Relaxed structures: P63/mmc Ti(0001) on P-3m1 Nd2O2S(0001)

13 cells of Ti(0001) on 7 of Nd2O2S(0001), with [52-70] along [5-4-10]; the film is strained by −0.9% and −0.9% in the plane and +0.6% along its normal. The learned potential PET-MAD placed the film on the substrate, for up to three pairs of terminations. DFT then relaxed up to 6 Å on each side of the interface, with the rest of the substrate held and the rest of the film rigid, and the same atoms of each slab alone.

The interface (Nd42O42S21Ti65), relaxed in r2SCAN+rVV10:
170
Lattice="-1.9788 10.2821 0 -7.9152 -6.8547 0 0 0 44.8" pbc="T T F"
O -7.92 -4.573 7.262
O -5.941 -1.145 7.262
O -1.983 -1.145 7.262
O -7.92 2.282 7.262
O -3.962 2.282 7.262
O -5.941 5.71 7.262
O -1.983 5.71 7.262
Nd -7.921 -2.288 7.86
Nd -3.963 -2.288 7.86
Nd -5.942 1.14 7.86
Nd -1.984 1.14 7.86
Nd -7.921 4.567 7.86
Nd -3.963 4.567 7.86
Nd -1.984 7.994 7.86
S -5.94 -3.426 9.854
S -7.919 0.002 9.854
S -3.961 0.002 9.854
S -0.004 0.002 9.854
S -5.94 3.429 9.854
S -1.983 3.429 9.854
S -3.961 6.856 9.854
Nd -7.922 -4.573 11.832
Nd -5.943 -1.145 11.832
Nd -1.986 -1.145 11.832
Nd -7.922 2.282 11.832
Nd -3.965 2.282 11.832
Nd -5.943 5.709 11.832
Nd -1.986 5.709 11.832
O -7.915 -2.285 12.505
O -3.958 -2.285 12.505
O -5.936 1.143 12.505
O -1.979 1.143 12.505
O -7.915 4.57 12.505
O -3.958 4.57 12.505
O -1.979 7.997 12.505
O -7.915 -4.57 14.263
O -5.936 -1.142 14.263
O -1.979 -1.142 14.263
O -7.915 2.285 14.263
O -3.958 2.285 14.263
O -5.936 5.712 14.263
O -1.979 5.712 14.263
Nd -7.915 -2.285 14.879
Nd -3.958 -2.285 14.879
Nd -5.936 1.143 14.879
Nd -1.979 1.143 14.879
Nd -7.915 4.57 14.879
Nd -3.958 4.57 14.879
Nd -1.979 7.997 14.879
S -5.936 -3.427 16.788
S -7.915 0 16.788
S -3.958 0 16.788
S 0 0 16.788
S -5.936 3.427 16.788
S -1.979 3.427 16.788
S -3.958 6.855 16.788
Nd -7.915 -4.57 18.698
Nd -5.936 -1.142 18.698
Nd -1.979 -1.142 18.698
Nd -7.915 2.285 18.698
Nd -3.958 2.285 18.698
Nd -5.936 5.712 18.698
Nd -1.979 5.712 18.698
O -7.915 -2.285 19.314
O -3.958 -2.285 19.314
O -5.936 1.143 19.314
O -1.979 1.143 19.314
O -7.915 4.57 19.314
O -3.958 4.57 19.314
O -1.979 7.997 19.314
O -7.915 -4.57 21.071
O -5.936 -1.142 21.071
O -1.979 -1.142 21.071
O -7.915 2.285 21.071
O -3.958 2.285 21.071
O -5.936 5.712 21.071
O -1.979 5.712 21.071
Nd -7.919 -2.287 21.683
Nd -3.963 -2.282 21.691
Nd -5.921 1.142 21.681
Nd -1.98 1.142 21.703
Nd -7.919 4.562 21.689
Nd -3.957 4.566 21.682
Nd -1.975 8.005 21.679
S -3.938 6.872 23.543
S -6.001 -3.441 23.574
S -7.842 0.031 23.565
S -0.028 -0.007 23.624
S -5.891 3.364 23.559
S -3.957 0.027 23.675
S -2.052 3.425 23.677
Nd -5.933 5.625 25.289
Nd -1.906 5.848 25.274
Nd -5.936 -1.237 25.434
Nd -7.856 2.328 25.422
Nd -7.958 -4.517 25.491
Nd -1.992 -1.181 25.485
Nd -4.071 2.265 25.586
O -3.935 -2.448 25.963
O -7.98 4.613 26.013
O -1.715 7.875 26.647
O -8.118 -1.89 26.698
O -6.405 0.799 26.774
O -3.547 5.334 26.835
O -0.79 0.266 27.082
Ti -8.084 -0.015 27.838
Ti -4.078 -2.702 27.858
Ti -7.657 4.919 27.883
Ti -1.887 4.409 28.008
Ti -3.128 7.072 28.08
Ti -6.955 -2.703 28.203
Ti -6.378 2.354 28.235
Ti -9.436 2.547 28.152
Ti -4.818 4.715 28.218
Ti -5.219 -0.16 28.256
Ti -2.347 -0.505 28.405
Ti -0.696 1.78 28.412
Ti -3.481 2.103 28.537
Ti -1.694 6.159 30.267
Ti -7.124 -6.049 30.435
Ti -5.536 -3.655 30.441
Ti -6.804 -0.952 30.367
Ti -7.973 1.575 30.37
Ti -4.646 6.465 30.389
Ti -8.484 -3.324 30.474
Ti -3.948 -1.27 30.488
Ti -3.368 3.897 30.457
Ti -6.277 4.021 30.504
Ti -2.923 8.758 30.476
Ti -2.145 1.073 30.598
Ti -5.095 1.386 30.551
Ti -4.019 -2.91 32.794
Ti -6.911 -2.646 32.794
Ti -2.345 -0.537 32.794
Ti -5.237 -0.273 32.794
Ti -8.129 -0.01 32.794
Ti -0.67 1.836 32.794
Ti -3.562 2.099 32.794
Ti -6.454 2.363 32.794
Ti -9.347 2.627 32.794
Ti -1.888 4.472 32.794
Ti -4.78 4.736 32.794
Ti -7.672 5 32.794
Ti -3.106 7.109 32.794
Ti -7.217 -5.986 35.17
Ti -5.542 -3.613 35.17
Ti -8.434 -3.35 35.17
Ti -3.868 -1.24 35.17
Ti -6.76 -0.977 35.17
Ti -2.193 1.132 35.17
Ti -5.086 1.396 35.17
Ti -7.978 1.66 35.17
Ti -3.411 3.769 35.17
Ti -6.303 4.032 35.17
Ti -1.737 6.142 35.17
Ti -4.629 6.405 35.17
Ti -2.955 8.778 35.17
Ti -4.026 -2.919 37.35
Ti -6.919 -2.655 37.35
Ti -2.352 -0.546 37.35
Ti -5.244 -0.282 37.35
Ti -8.136 -0.018 37.35
Ti -0.678 1.827 37.35
Ti -3.57 2.091 37.35
Ti -6.462 2.354 37.35
Ti -9.354 2.618 37.35
Ti -1.895 4.463 37.35
Ti -4.788 4.727 37.35
Ti -7.68 4.991 37.35
Ti -3.113 7.1 37.35

The strained slab of P63/mmc Ti(0001) alone (Ti65), relaxed in r2SCAN+rVV10:
65
Lattice="-1.9788 10.2821 0 -7.9152 -6.8547 0 0 0 22.4" pbc="T T F"
Ti -4.08 -2.93 6.66
Ti -6.972 -2.666 6.661
Ti -2.405 -0.556 6.659
Ti -5.297 -0.293 6.659
Ti -8.188 -0.027 6.66
Ti -0.733 1.817 6.66
Ti -3.622 2.08 6.659
Ti -6.515 2.344 6.659
Ti -9.406 2.606 6.66
Ti -1.949 4.453 6.659
Ti -4.84 4.717 6.66
Ti -7.732 4.98 6.658
Ti -3.167 7.09 6.658
Ti -7.28 -6.002 8.821
Ti -5.605 -3.63 8.823
Ti -8.498 -3.365 8.823
Ti -3.93 -1.257 8.822
Ti -6.822 -0.993 8.822
Ti -2.257 1.116 8.824
Ti -5.149 1.38 8.821
Ti -8.04 1.644 8.824
Ti -3.474 3.752 8.822
Ti -6.366 4.016 8.822
Ti -1.8 6.126 8.821
Ti -4.691 6.389 8.823
Ti -3.018 8.762 8.822
Ti -4.073 -2.921 11.198
Ti -6.965 -2.658 11.198
Ti -2.399 -0.549 11.198
Ti -5.291 -0.285 11.198
Ti -8.183 -0.021 11.198
Ti -0.725 1.824 11.198
Ti -3.616 2.088 11.198
Ti -6.509 2.351 11.198
Ti -9.401 2.615 11.198
Ti -1.942 4.46 11.198
Ti -4.834 4.724 11.198
Ti -7.726 4.988 11.198
Ti -3.16 7.097 11.198
Ti -7.271 -5.998 13.575
Ti -5.596 -3.625 13.575
Ti -8.488 -3.361 13.575
Ti -3.922 -1.252 13.575
Ti -6.814 -0.989 13.575
Ti -2.248 1.121 13.575
Ti -5.14 1.384 13.575
Ti -8.032 1.648 13.575
Ti -3.465 3.757 13.575
Ti -6.357 4.021 13.575
Ti -1.791 6.13 13.575
Ti -4.683 6.393 13.575
Ti -3.009 8.766 13.575
Ti -4.081 -2.93 15.755
Ti -6.973 -2.667 15.755
Ti -2.406 -0.557 15.755
Ti -5.298 -0.294 15.755
Ti -8.19 -0.03 15.755
Ti -0.732 1.815 15.755
Ti -3.624 2.079 15.755
Ti -6.516 2.343 15.755
Ti -9.408 2.606 15.755
Ti -1.95 4.452 15.755
Ti -4.842 4.715 15.755
Ti -7.734 4.979 15.755
Ti -3.167 7.088 15.755
